Relaxed surfaces of GaBiF8 (C2/m)

Miller indices refer to the conventional cell with roughly a = 7.2 Å, b = 7.0 Å, c = 11.7 Å, beta = 95.0°. A slab's termination, or an adsorbate's site, needn't be the most stable one. Unless it was free, the lattice is the bulk crystal's, which may come from another functional.

A (001) slab (2 Bi, 16 F and 2 Ga atoms), relaxed in r2SCAN+rVV10:
20
Lattice="5.0841 0 0 -0.1096 5.083 0 0 0 23.8977" pbc="T T F"
F 1.54 1.37 7.226
F 3.638 3.514 7.226
Bi 2.613 2.419 8.49
F 4.006 1.055 8.742
F 1.231 3.771 8.852
F 1.668 1.379 10.095
F 3.632 3.386 10.095
F 4.866 0.214 11.532
Ga 1.338 1.178 11.949
F 0.351 2.768 11.949
Ga 3.825 3.72 11.949
F 2.215 4.672 11.949
F 2.894 2.143 12.366
F 1.008 0.978 13.803
F 4.019 4.054 13.803
F 1.335 3.669 15.046
F 3.754 1.301 15.155
Bi -0.047 5.021 15.408
F 1.136 0.987 16.671
F 4.013 3.926 16.671

A (001) slab (4 Bi, 32 F and 4 Ga atoms), relaxed in r2SCAN+rVV10 with the first 26 atoms held:
40
Lattice="5.0841 0 0 -0.1096 5.083 0 0 0 35.5178" pbc="T T F"
F 4.864 0.215 11.534
Ga 1.338 1.178 11.949
F 0.352 2.768 11.949
Ga 3.825 3.72 11.949
F 2.214 4.672 11.949
F 2.895 2.142 12.364
F 1.009 0.981 13.802
F 4.016 4.053 13.802
F 1.339 3.665 15.035
F 3.757 1.299 15.164
Bi -0.043 5.017 15.404
F 1.15 0.97 16.668
F 4.03 3.912 16.668
F 0.321 2.566 18.85
F 2.416 4.706 18.85
Bi 1.405 3.601 20.114
F 2.799 2.237 20.353
F 0.023 4.953 20.483
F 0.462 2.555 21.716
F 2.43 4.566 21.716
F 3.66 1.393 23.154
F 1.12 0.767 23.569
Ga 0.134 2.357 23.569
F 4.232 3.947 23.569
Ga 2.621 4.898 23.569
F 1.691 3.32 23.984
F 1.54 1.37 7.226
F 3.638 3.514 7.226
Bi 2.613 2.419 8.49
F 4.006 1.055 8.742
F 1.231 3.771 8.852
F 1.668 1.379 10.095
F 3.632 3.386 10.095
F 2.924 0.15 25.423
F 4.888 2.156 25.423
F 0.131 4.847 26.666
F 2.55 2.48 26.775
Bi 3.943 1.117 27.028
F 2.918 0.021 28.291
F 5.016 2.165 28.291
